Relaxed structures: amorphous SiO2/HfO2 with an oxide layer of 50% Nb and 50% Pm

Each slab has the added oxide between SiO2 below and HfO2 above. Learned potentials melted, quenched and relaxed it. DFT then relaxed only its middle, for up to 12 steps.

A slab (Hf24Nb4O112Pm4Si24), relaxed in r2SCAN:
168
Lattice="10.5 0 0 0 10.5 0 0 0 30" pbc="T T F"
O 3.967 4.629 5.347
O 3.258 1.998 5.582
O 1.226 3.705 5.638
O 4.621 7.228 5.68
Si 2.859 3.557 5.942
O 6.643 5.344 6.01
Si 5.016 5.669 6.094
O 6.356 9.007 6.345
O 9.648 1.973 6.411
O 9.304 4.615 6.39
O 8.404 7.239 6.448
O 3.869 9.921 6.399
Si 10.417 3.417 6.621
Si 4.815 8.59 6.614
O 8.76 9.915 6.572
Si 3.644 0.997 6.829
Si 8.084 5.656 6.775
Si 7.81 8.662 6.977
Si 8.967 0.831 7.359
O 5.014 1.647 7.418
O 2.965 3.715 7.554
O 4.716 5.544 7.672
O 7.546 1.38 7.918
O 2.458 1.23 7.971
O 0.539 3.223 8.14
O 4.599 8.04 8.143
O 2.336 6.853 8.328
O 8.011 5.58 8.403
Si 2.073 2.758 8.506
Si 6.07 1.26 8.565
Si 3.93 6.607 8.57
O 7.625 8.585 8.61
O 9.85 0.458 8.654
O 5.637 10.237 8.933
O 10.43 6.488 9.127
O 0.984 8.976 9.219
Si 1.262 7.363 9.514
Si 9.068 5.803 9.624
Si 6.612 9.211 9.725
Si 0.186 10.227 9.805
O 5.714 2.09 9.86
O 2.574 3.134 10.005
O 4.207 6.135 10.048
O 9.58 4.441 10.362
O 0.953 0.981 10.554
O 5.839 8.164 10.699
O 8.158 6.546 10.771
O 7.341 10.149 10.857
O 1.639 7.163 11.049
O 9.845 9.579 11.044
O 7.482 3.179 11.081
Si 6.077 2.459 11.374
Si 3.09 3.313 11.527
Si 8.883 3.734 11.633
Si 4.376 5.842 11.582
O 5.896 5.274 11.763
O 4.599 2.884 11.875
Si 0.712 1.669 12.018
O 3.135 4.881 12.004
Si 7.375 5.946 12.066
O 9.901 2.603 12.15
Si 5.684 8.061 12.321
O 2.063 2.45 12.434
Si 7.064 10.445 12.438
O 6.503 1.425 12.542
O 4.311 7.198 12.517
Si 9.939 9.699 12.633
O 8.355 4.844 12.716
O 6.936 7.225 12.977
O 5.819 9.516 12.988
O 0.48 0.433 13.064
O 8.46 10.161 13.227
Pm 1.616 6.849 13.366
O 10.429 8.47 13.482
O 10.473 5.455 14.285
O 2.761 8.475 14.651
O 2.756 5.238 14.759
Pm 2.95 0.291 15.204
O 2.203 2.454 15.282
O 4.877 1.381 15.444
O 8.784 7.344 15.469
O 7.393 2.597 15.778
Pm 9.828 9.29 15.751
Nb 9.949 5.879 15.956
Nb 2.646 3.995 16.051
O 0.956 7.257 16.162
O 4.41 6.861 16.331
Pm 6.699 7.434 16.463
Nb 2.896 7.843 16.465
Nb 5.913 2.362 16.6
O 4.57 3.931 16.639
O 8.216 5.213 16.621
O 7.801 9.564 16.639
O 1.262 10.08 16.583
O 0.892 4.572 16.727
O 4.118 9.479 16.655
O 6.106 0.906 18.107
O 2.771 6.023 18.241
O 9.721 0.761 18.349
O 6.252 6.045 18.34
O 9.879 6.091 18.334
O 9.765 8.777 18.297
O 2.808 0.739 18.419
O 2.694 3.517 18.37
O 6.317 3.507 18.409
O 2.644 8.617 18.394
O 6.21 8.713 18.471
O 9.743 3.57 18.577
Hf 4.527 4.846 18.647
Hf 8.092 4.842 18.644
Hf 8.025 10.04 18.564
Hf 4.477 10.051 18.645
Hf 0.986 10.159 18.618
Hf 0.982 4.806 18.807
Hf 9.697 2.131 19.938
Hf 2.758 2.157 19.927
Hf 9.796 7.496 19.894
Hf 6.251 2.186 19.976
Hf 2.747 7.379 19.982
Hf 6.268 7.396 19.986
O 7.901 1.038 20.056
O 0.994 1.095 20.116
O 4.5 6.293 20.144
O 8.05 6.32 20.077
O 4.555 1.056 20.15
O 1.029 6.303 20.225
O 4.496 3.621 20.313
O 4.432 8.843 20.35
O 8.034 8.831 20.333
O 0.982 8.861 20.348
O 1.058 3.571 20.425
O 7.945 3.58 20.407
O 9.742 2.457 22.05
O 2.747 2.458 22.054
O 6.244 2.459 22.053
O 2.747 7.708 22.053
O 6.24 7.708 22.055
O 9.745 7.707 22.05
O 2.748 4.984 22.246
O 6.242 4.985 22.247
O 9.746 4.982 22.245
O 2.748 10.234 22.246
O 6.243 10.236 22.244
O 9.745 10.234 22.245
Hf 0.997 3.869 22.533
Hf 4.495 3.867 22.537
Hf 7.994 3.869 22.535
Hf 0.995 9.12 22.532
Hf 4.495 9.117 22.535
Hf 7.994 9.12 22.534
Hf 2.748 1.204 23.637
Hf 6.246 1.205 23.637
Hf 9.746 1.207 23.634
Hf 2.747 6.454 23.637
Hf 6.244 6.453 23.639
Hf 9.746 6.454 23.634
O 0.991 2.5 24.007
O 4.499 2.498 24.013
O 7.997 2.499 24.009
O 0.992 7.748 24.003
O 4.495 7.747 24.011
O 7.997 7.745 24.004
O 0.998 0.058 24.058
O 4.496 0.055 24.064
O 7.994 0.056 24.06
O 0.998 5.306 24.06
O 4.493 5.304 24.068
O 7.995 5.304 24.061

A slab (Hf24Nb4O112Pm4Si24), relaxed in r2SCAN:
168
Lattice="10.5 0 0 0 10.5 0 0 0 30" pbc="T T F"
O 2.502 4.258 5.244
O 5.231 5.897 5.466
O 10.445 3.09 5.662
Si 3.899 4.96 5.894
O 7.493 2.953 6.088
O 7.966 6.501 6.123
O 4.702 3.563 6.221
Si 1.437 3.488 6.257
Si 9.06 3.06 6.603
Si 6.396 6.218 6.61
O 0.376 6.528 6.636
O 2.119 2.193 6.921
O 3.147 6.063 6.866
Si 6.14 3.351 6.97
Si 9.309 6.097 7.006
O 9.16 4.525 7.247
O 6.425 4.864 7.547
O 5.918 7.503 7.466
O 9.197 1.808 7.636
O 1.319 4.409 7.617
Si 1.668 5.991 7.556
O 5.834 2.175 8.04
O 5.696 10.062 8.204
O 3.481 0.656 8.286
Si 2.323 1.757 8.474
O 9.209 6.753 8.454
Si 6.169 8.598 8.625
Si 5.029 0.92 8.704
O 7.749 8.847 8.817
O 0.892 1.212 8.995
O 1.892 6.64 9.036
Si 9.854 1.72 9.119
Si 8.917 7.932 9.455
O 9.773 3.255 9.63
O 2.937 2.723 9.654
O 10.183 8.89 9.825
O 5.546 8.191 10.082
O 9.166 0.739 10.204
O 5.007 1.277 10.306
Si 1.821 6.182 10.576
O 3.112 5.259 10.737
O 8.509 7.172 10.815
Si 3.88 2.272 10.947
O 0.479 5.31 10.928
Si 10.275 3.859 11.02
Si 9.965 10.035 10.961
O 5.523 5.999 11.494
O 1.911 7.412 11.617
Si 5.555 7.621 11.618
O 0.791 0.092 11.684
O 0.777 2.788 11.665
O 4.546 3.513 11.752
Si 4.241 5.101 11.886
O 2.976 1.454 12.032
O 9.005 4.067 12.009
O 9.158 9.318 12.201
Si 8.422 7.817 12.298
Si 1.391 1.475 12.367
O 6.845 8.056 12.5
O 4.306 8.163 12.534
O 8.096 1.547 12.948
Si 2.669 7.355 13.094
Si 8.292 3.141 13.188
O 3.576 5.851 13.203
O 9.214 6.998 13.399
O 6.894 3.806 13.545
O 6.032 10.455 13.69
O 0.943 1.333 13.89
Hf 10.334 5.354 14.016
O 2.537 8.801 13.952
O 1.473 6.582 14.052
Si 7.342 0.742 14.198
O 9.377 3.4 14.349
O 1.26 3.917 14.381
Hf 4.447 9.521 14.405
Pm 0.163 9.65 14.432
O 4.441 3.751 14.736
O 6.303 5.771 14.973
O 8.437 10.346 14.991
O 6.899 1.884 15.31
Nb 6.104 3.759 15.34
O 3.828 0.532 15.544
Pm 2.775 5.079 15.572
Nb 0.324 2.532 15.668
O 5.124 8.181 15.675
O 10.02 5.491 15.861
O 0.465 0.716 16.21
O 0.436 8.474 16.234
Nb 6.176 6.8 16.481
O 8.001 7.384 16.614
O 9.269 2.721 16.828
O 1.562 3.265 16.836
Si 4.458 1.144 16.925
O 4.974 2.696 16.994
O 7.019 4.517 17.052
Hf 9.898 7.046 17.105
O 4.755 5.567 17.161
O 5.678 0.089 17.282
Pm 8.101 0.628 17.326
O 1.664 5.778 17.55
Pm 1.319 9.905 18.097
O 3.404 0.888 18.159
Hf 8.52 3.936 18.388
O 6.22 7.693 18.483
O 7.082 2.45 18.596
Hf 5.341 4.178 18.663
O 10.426 8.195 18.729
O 9.852 0.572 18.814
Nb 1.568 4.371 18.76
O 9.587 5.727 18.767
O 3.377 8.514 18.774
O 3.265 3.566 18.896
O 10.455 3.343 18.999
Hf 5.212 9.472 18.981
O 7.144 10.296 19.415
O 7.096 4.96 19.57
O 4.695 5.733 19.895
O 1.658 0.533 20.112
O 1.619 5.702 20.145
Hf 3.269 1.734 20.16
Hf 6.633 6.789 20.244
Hf 3.242 7.141 20.243
Hf 6.715 1.487 20.338
Hf 10.466 1.72 20.28
Hf 10.348 7.009 20.268
O 4.846 0.405 20.369
O 5.146 2.914 20.547
O 8.553 2.56 20.74
O 8.461 7.648 20.73
O 1.628 2.958 20.785
O 1.51 8.124 20.833
O 5.077 8.154 20.781
O 3.288 1.649 22.406
O 10.291 1.649 22.405
O 6.79 1.651 22.404
O 3.289 6.899 22.408
O 6.793 6.9 22.407
O 10.292 6.899 22.407
O 3.295 4.176 22.601
O 6.795 4.178 22.599
O 10.296 4.176 22.602
O 3.294 9.425 22.602
O 6.794 9.426 22.599
O 10.294 9.425 22.601
Hf 1.544 3.061 22.891
Hf 5.045 3.062 22.889
Hf 8.545 3.063 22.889
Hf 1.544 8.311 22.893
Hf 5.044 8.313 22.89
Hf 8.544 8.312 22.892
Hf 3.295 0.398 23.99
Hf 6.795 0.399 23.988
Hf 10.295 0.398 23.989
Hf 3.296 5.646 23.992
Hf 6.796 5.647 23.991
Hf 10.296 5.647 23.992
O 1.541 1.691 24.364
O 5.042 1.692 24.36
O 8.542 1.692 24.361
O 1.547 4.499 24.416
O 5.047 4.5 24.415
O 8.546 4.501 24.415
O 1.541 6.941 24.367
O 5.042 6.942 24.363
O 8.544 6.942 24.365
O 1.545 9.75 24.416
O 5.046 9.751 24.414
O 8.544 9.75 24.415

A slab (Hf24Nb4O112Pm4Si24), relaxed in r2SCAN:
168
Lattice="10.5 0 0 0 10.5 0 0 0 29" pbc="T T F"
O 4.016 4.548 5.101
O 1.372 5.433 5.22
O 9.2 5.596 5.173
O 5.059 8.904 5.182
O 6.581 5.103 5.307
O 3.246 7.139 5.28
O 7.426 7.683 5.346
O 7.062 10.428 5.419
O 5.934 2.507 5.465
O 8.515 2.015 5.568
O 2.529 9.743 5.559
O 0.161 3.307 5.741
Si 2.9 5.617 5.688
Si 5.436 4.038 5.772
Si 7.759 6.128 5.755
Si 6.535 8.962 5.848
O 0.315 0.647 5.871
Si 0.003 4.905 5.894
Si 3.629 8.592 5.852
Si 7.073 1.446 5.998
Si 9.963 1.967 6.271
Si 1.467 10.311 6.644
O 2.956 5.472 7.314
O 5.168 4.098 7.388
O 7.894 6.068 7.366
O 0.84 8.974 7.362
O 10.377 5.223 7.493
O 3.792 8.636 7.488
O 6.391 8.9 7.487
O 7.075 1.338 7.617
O 2.117 0.875 7.718
O 5.305 6.587 7.847
O 9.82 1.981 7.891
Si 4.356 5.309 8.112
O 4.625 1.343 8.196
Si 5.158 8.145 8.229
Si 9.157 5.873 8.346
O 9.717 7.368 8.746
Si 0.595 8.214 8.806
Si 3.173 1.27 8.885
Si 6.067 1.446 8.883
Si 9.765 1.677 9.486
O 1.668 7.114 9.456
O 8.518 5.211 9.647
O 3.174 2.682 9.708
O 5.882 2.813 9.745
O 4.267 4.99 9.668
O 5.211 8.381 9.792
O 6.419 0.255 9.922
O 8.928 0.353 9.852
O 2.961 0.131 10.021
O 0.629 9.337 9.963
O 0.736 1.44 10.09
Si 4.475 3.486 10.294
O 9.069 2.812 10.427
Si 1.447 0.069 10.641
Si 7.734 10.201 10.712
Si 8.548 4.264 10.943
Si 1.962 7.145 11.055
O 7.941 8.664 11.071
Si 4.777 8.139 11.309
O 3.167 8.208 11.327
O 7.155 4.002 11.761
O 5.337 6.669 11.757
O 4.58 3.689 11.877
O 2.457 5.816 11.887
O 9.466 4.884 12.088
O 0.69 7.416 12.077
O 1.437 10.494 12.214
O 7.535 0.382 12.29
O 5.36 9.246 12.338
Pm 8.868 7.126 12.584
Nb 5.68 5.118 12.75
Si 6.67 9.771 13.185
Pm 8.564 2.66 13.473
Nb 1.728 6.314 13.613
O 7.09 5.825 13.693
O 1.018 4.277 13.834
O 7.543 8.586 13.849
O 2.642 7.809 14.04
O 0.189 1.701 14.169
O 4.412 5.232 14.164
Pm 2.174 10.108 14.169
O 2.776 2.192 14.516
Si 1.307 2.835 14.458
O 10.444 6.729 14.535
O 6.012 10.455 14.506
O 6.671 3.064 14.851
O 9.042 4.308 14.977
O 0.063 9.491 15.06
O 8.493 1.287 15.467
O 2.123 5.673 15.517
Hf 0.157 5.056 15.905
Pm 6.439 8.174 15.93
Hf 6.491 1.238 16.006
O 0.979 3.129 16.129
Hf 4.049 5.565 16.063
Hf 10.24 0.757 16.238
Hf 7.456 4.319 16.213
O 1.727 0.517 16.331
O 8.447 7.258 16.286
Nb 10.067 8.057 16.296
O 6.067 5.671 16.422
O 4.198 7.559 16.422
O 4.588 1.194 16.477
Hf 2.934 2.062 16.664
O 3.537 3.989 17.244
O 0.497 6.761 17.158
O 6.818 10.134 17.239
O 6.842 2.835 17.498
O 9.344 4.495 17.481
O 9.817 9.595 17.512
O 3.03 9.318 18.012
O 10.11 1.613 18.262
O 5.987 7.949 18.289
Nb 4.106 7.834 18.352
O 2.706 1.981 18.729
O 3.408 6.132 18.724
Hf 9.849 3.443 19.04
Hf 3.074 4.159 19.235
O 5.159 0.898 19.345
Hf 6.511 9.785 19.253
Hf 6.468 2.435 19.444
Hf 9.717 10.366 19.445
Hf 3.063 0.142 19.505
O 7.846 0.941 19.495
O 1.139 3.903 19.808
O 4.814 3.624 19.927
O 8.13 3.592 19.939
O 8.295 8.999 19.905
O 1.159 9.876 19.859
O 4.55 9.038 19.965
O 2.941 5.111 21.573
O 6.443 5.112 21.572
O 9.941 5.111 21.571
O 2.94 10.363 21.584
O 6.443 10.362 21.582
O 9.939 10.362 21.587
O 2.941 2.582 21.771
O 6.439 2.583 21.772
O 9.939 2.583 21.773
O 2.941 7.837 21.776
O 6.44 7.835 21.776
O 9.941 7.836 21.777
Hf 1.191 3.697 22.054
Hf 4.69 3.696 22.056
Hf 8.189 3.698 22.054
Hf 4.691 8.948 22.067
Hf 8.191 8.949 22.067
Hf 1.191 8.95 22.069
Hf 2.94 1.113 23.166
Hf 6.44 1.111 23.166
Hf 9.939 1.115 23.168
Hf 2.94 6.358 23.159
Hf 6.44 6.358 23.159
Hf 9.94 6.357 23.159
O 1.19 5.062 23.529
O 4.691 5.062 23.529
O 8.193 5.063 23.529
O 1.191 10.317 23.544
O 4.694 10.315 23.541
O 8.188 10.316 23.543
O 1.19 2.259 23.583
O 4.689 2.256 23.587
O 8.188 2.258 23.584
O 1.19 7.503 23.588
O 4.689 7.503 23.588
O 8.188 7.503 23.587

A slab (Hf24Nb4O112Pm4Si24), relaxed in r2SCAN:
168
Lattice="10.5 0 0 0 10.5 0 0 0 30" pbc="T T F"
O 6.726 3.791 5.383
O 4.233 2.712 5.453
O 1.91 1.123 5.842
O 9.252 4.657 5.879
O 4.84 5.424 6.047
Si 5.255 3.833 6.068
O 0.233 6.815 6.196
O 0.331 9.541 6.218
Si 3.357 1.663 6.369
Si 7.985 3.82 6.411
O 4.16 0.255 6.597
O 8.288 2.269 6.729
O 8.543 8.26 6.672
Si 10.364 5.351 6.834
Si 10.164 8.204 6.831
Si 1.011 0.326 6.944
O 1.026 4.237 6.977
O 6.202 9.382 7.071
O 4.175 7.852 7.203
Si 4.406 6.244 7.412
Si 4.647 9.438 7.45
O 10.489 1.35 7.649
O 2.946 2.609 7.65
O 5.408 3.419 7.665
Si 7.622 9.087 7.724
O 7.623 4.59 7.801
O 3.037 5.492 7.803
Si 8.918 1.454 7.968
Si 2.288 4.052 7.978
O 8.337 10.475 8.061
O 1.908 10.267 8.168
O 9.9 5.67 8.367
O 10.433 8.205 8.445
O 5.475 5.844 8.621
Si 6.268 4.406 8.654
O 4.267 9.809 8.991
O 7.386 8.302 9.11
O 8.599 2.178 9.365
Si 10.288 6.881 9.372
O 1.751 4.001 9.501
Si 2.709 10.064 9.558
O 6.542 3.609 10.05
O 1.296 6.651 9.993
O 2.208 0.787 10.498
O 9.165 7.054 10.478
Si 7.708 7.723 10.541
O 2.252 8.863 10.554
Si 7.777 2.689 10.667
O 4.093 7.226 10.898
Si 2.448 7.314 10.946
O 9.974 0.05 10.977
Si 1.139 3.848 10.976
O 6.57 6.705 11.026
O 0.36 2.455 11.08
Si 0.842 0.932 11.418
O 7.552 1.233 11.41
O 0.047 4.92 11.542
O 7.784 9.02 11.531
O 8.383 3.642 11.836
Si 8.548 10.478 11.774
O 2.411 3.934 11.996
Si 5.256 6.772 11.976
O 2.217 6.551 12.387
Si 9.233 4.871 12.515
O 4.611 5.383 12.594
Si 2.996 5.174 12.824
O 8.501 6.239 12.815
O 1.004 0.813 12.975
O 5.724 7.522 13.352
O 8.731 10.33 13.377
Pm 7.957 8.126 13.885
O 9.723 4.429 14.066
Pm 9.897 1.593 14.366
O 2.946 4.884 14.422
O 7.772 2.577 14.638
O 2.951 7.82 14.801
O 4.583 10.139 15.201
O 1.315 2.611 15.395
Pm 4.712 6.391 15.362
Si 9.567 5.297 15.484
O 9.025 6.813 15.549
O 1.217 10.33 15.608
O 5.93 4.376 15.868
O 7.293 8.974 15.945
Nb 2.793 9.266 15.872
Nb 2.06 4.215 16.09
O 0.605 5.335 16.076
Nb 7.119 3.063 16.218
Nb 5.844 9.992 16.517
O 6.248 1.339 16.624
O 9.56 1.388 16.645
O 8.76 4.365 16.558
O 4.751 8.241 16.82
Hf 1.169 1.297 17.021
O 3.419 5.266 16.967
O 3.088 0.564 17.247
O 2.285 8.446 17.449
O 2.171 3.161 17.717
Pm 8.871 7.986 17.828
O 7.606 2.925 18.331
O 7.662 6.215 18.357
O 7.923 10.008 18.427
O 0.251 10.489 18.425
O 5.31 10.004 18.533
O 10.284 6.21 18.551
Hf 8.971 1.199 18.688
O 10.21 2.946 18.66
O 5.102 6.35 18.677
Hf 3.933 8.135 18.732
O 4.779 2.928 18.789
Hf 8.903 4.662 18.772
Hf 3.888 1.051 19.014
Hf 3.784 4.791 18.974
O 2.723 6.707 19.422
O 2.992 9.662 19.741
O 2.209 1.479 19.965
Hf 6.362 2.912 20.148
Hf 6.508 6.442 20.117
O 7.692 8.117 20.147
Hf 0.932 2.975 20.224
O 2.204 4.488 20.183
Hf 0.949 6.335 20.151
Hf 6.655 9.843 20.16
Hf 1.117 10.048 20.188
O 7.581 1.236 20.273
O 7.562 4.596 20.317
O 0.215 8.231 20.514
O 10.241 1.158 20.645
O 10.183 4.687 20.641
O 5.156 8.201 20.563
O 5.101 1.131 20.671
O 5.042 4.691 20.651
O 0.994 2.939 22.295
O 6.244 2.942 22.295
O 0.992 6.429 22.297
O 6.243 6.432 22.297
O 0.99 9.93 22.293
O 6.24 9.935 22.291
O 3.717 2.932 22.495
O 8.965 2.933 22.489
O 3.715 6.43 22.496
O 8.965 6.432 22.493
O 3.712 9.928 22.489
O 8.963 9.934 22.483
Hf 4.826 1.18 22.777
Hf 10.078 1.183 22.775
Hf 4.831 4.682 22.783
Hf 10.081 4.683 22.779
Hf 4.826 8.18 22.779
Hf 10.077 8.182 22.776
Hf 2.242 2.929 23.882
Hf 7.492 2.931 23.879
Hf 2.241 6.427 23.884
Hf 7.492 6.432 23.882
Hf 2.24 9.926 23.88
Hf 7.492 9.932 23.875
O 0.944 1.183 24.249
O 6.195 1.186 24.248
O 6.196 8.187 24.25
O 3.385 1.174 24.302
O 8.637 1.18 24.3
O 0.947 4.682 24.257
O 3.39 4.678 24.309
O 6.198 4.685 24.258
O 8.64 4.68 24.302
O 0.944 8.179 24.252
O 3.385 8.179 24.307
O 8.637 8.185 24.301

A slab (Hf24Nb4O112Pm4Si24), relaxed in r2SCAN:
168
Lattice="10.5 0 0 0 10.5 0 0 0 30" pbc="T T F"
O 2.177 1.953 5.198
O 4.917 3.121 5.46
O 10.025 1.533 5.616
O 7.594 2.522 5.712
O 1.139 9.95 5.718
O 7.888 10.375 5.845
Si 1.027 1.058 5.976
Si 3.613 2.255 5.971
O 4.228 0.771 6.145
O 7.317 7.693 6.242
Si 8.544 1.323 6.261
Si 6.32 3.353 6.297
O 6.665 4.953 6.304
O 0.892 7.412 6.457
O 9.104 5.886 6.578
O 3.289 8.769 6.596
O 0.946 4.78 6.799
Si 1.653 8.799 6.765
Si 7.343 9.203 6.845
Si 7.544 6.204 6.885
Si 0.102 6.146 7.106
Si 4.272 9.977 7.114
O 5.803 9.532 7.237
O 3.107 3.1 7.271
O 1.308 1.248 7.582
O 6.145 2.661 7.775
Si 2.081 4.221 7.806
O 8.712 1.345 7.905
O 8.376 9.32 8.125
O 3.034 5.487 8.162
O 1.35 9.315 8.307
O 3.615 0.023 8.499
O 7.179 6.339 8.463
Si 2.012 0.276 8.693
O 10.498 6.438 8.686
Si 8.544 0.18 9.029
O 5.059 4.411 9.116
O 1.274 4.023 9.211
Si 5.852 3.068 9.329
Si 3.961 5.477 9.5
Si 0.219 5.172 9.734
O 4.817 6.822 9.673
Si 6.405 7.088 9.691
O 6.231 8.71 9.77
O 7.233 0.53 9.891
O 9.402 4.321 9.964
O 9.715 10.36 10.04
O 7.114 3.452 10.211
O 1.655 0.52 10.258
O 4.925 2.105 10.256
Si 6.596 9.858 10.794
O 3.275 5.151 10.909
Si 8.481 3.554 11.037
O 7.272 6.752 11.023
Si 0.459 10.191 11.039
O 0.669 5.918 11.096
O 0.854 8.62 11.183
O 8.87 2.116 11.582
O 5.605 0.137 11.784
Si 4.911 1.632 11.809
O 7.714 9.233 11.846
Si 0.486 7.277 12.004
O 8.444 4.542 12.342
Si 7.842 7.605 12.294
O 0.132 0.257 12.522
O 3.495 1.539 12.474
O 9.443 7.402 12.518
Hf 2.521 5.143 12.708
O 5.859 2.597 12.802
O 1.353 3.696 12.949
O 1.587 6.908 13.122
Pm 8.243 0.787 13.192
Pm 1.672 1.63 13.566
O 6.966 7.431 13.595
O 4.176 4.541 13.774
Si 8.359 4.288 13.919
Si 5.466 3.608 14.062
O 6.763 4.641 14.274
O 5.93 0.23 14.44
O 8.658 2.748 14.381
O 9.332 5.23 14.782
O 9.142 0.124 15.328
O 5.45 2.806 15.463
O 3.034 0.308 15.586
Pm 6.364 6.729 15.598
O 4.366 8.109 15.556
O 1.59 2.543 15.73
O 1.707 6.412 15.729
Nb 5.173 9.969 15.809
O 8.48 7.41 15.961
Hf 10.211 6.311 16.2
O 6.772 9.181 16.39
Pm 9.471 2.542 16.523
O 0.128 8.424 16.455
Nb 8.968 9.209 16.502
Nb 3.113 7.077 16.68
Nb 2.555 1.527 16.897
O 7.588 4.037 16.956
O 4.348 5.71 16.978
O 0.139 4.504 17.108
O 4.835 0.691 17.331
Hf 5.991 2.617 17.381
O 0.611 1.147 17.523
O 7.638 1.395 17.609
O 3.83 2.948 17.583
O 2.974 8.418 17.997
O 6.528 6.867 18.207
O 9.475 6.495 18.29
O 2.257 6.032 18.425
O 9.196 9.618 18.44
Hf 7.651 5.154 18.607
O 5.857 4.175 18.838
Hf 3.836 4.605 18.788
O 2.56 0.661 18.861
Hf 0.539 4.714 19.028
O 6.043 9.631 18.978
Hf 0.571 0.323 19.354
Hf 7.645 0.388 19.418
O 2.166 3.564 19.428
O 9.218 4.001 19.422
Hf 4.407 0.216 19.465
O 5.89 1.691 19.579
O 9.438 1.401 19.819
Hf 2.5 7.644 19.858
Hf 6.055 7.843 19.92
Hf 9.43 7.797 19.921
O 0.755 8.865 19.929
O 4.193 6.275 20.162
O 0.622 6.338 20.299
O 7.718 6.363 20.318
O 4.076 8.884 20.331
O 7.832 8.917 20.422
O 4.157 3.779 21.017
O 0.581 3.75 21.231
O 7.546 3.739 21.217
O 0.98 1.158 21.259
O 4.057 1.218 21.315
O 7.54 1.207 21.383
Hf 9.284 2.789 21.433
Hf 5.867 2.717 21.552
Hf 2.372 2.808 21.569
O 2.381 7.217 21.99
O 5.882 7.216 21.985
O 9.395 7.213 21.989
Hf 0.652 5.679 22.189
Hf 4.152 5.683 22.187
Hf 7.657 5.681 22.187
O 2.401 4.694 22.686
O 5.902 4.697 22.684
O 9.401 4.69 22.694
O 2.385 9.787 22.667
O 5.891 9.789 22.655
O 9.385 9.783 22.669
Hf 0.631 0.386 23.214
Hf 4.133 0.388 23.204
Hf 7.634 0.388 23.215
O 2.391 1.724 23.369
O 5.89 1.724 23.371
O 9.392 1.72 23.387
Hf 2.388 8.12 23.796
Hf 5.889 8.124 23.79
Hf 9.391 8.116 23.797
O 0.642 6.865 23.934
O 4.142 6.869 23.928
O 7.642 6.871 23.925
O 0.637 9.306 24.515
O 4.144 9.31 24.507
O 7.631 9.309 24.515
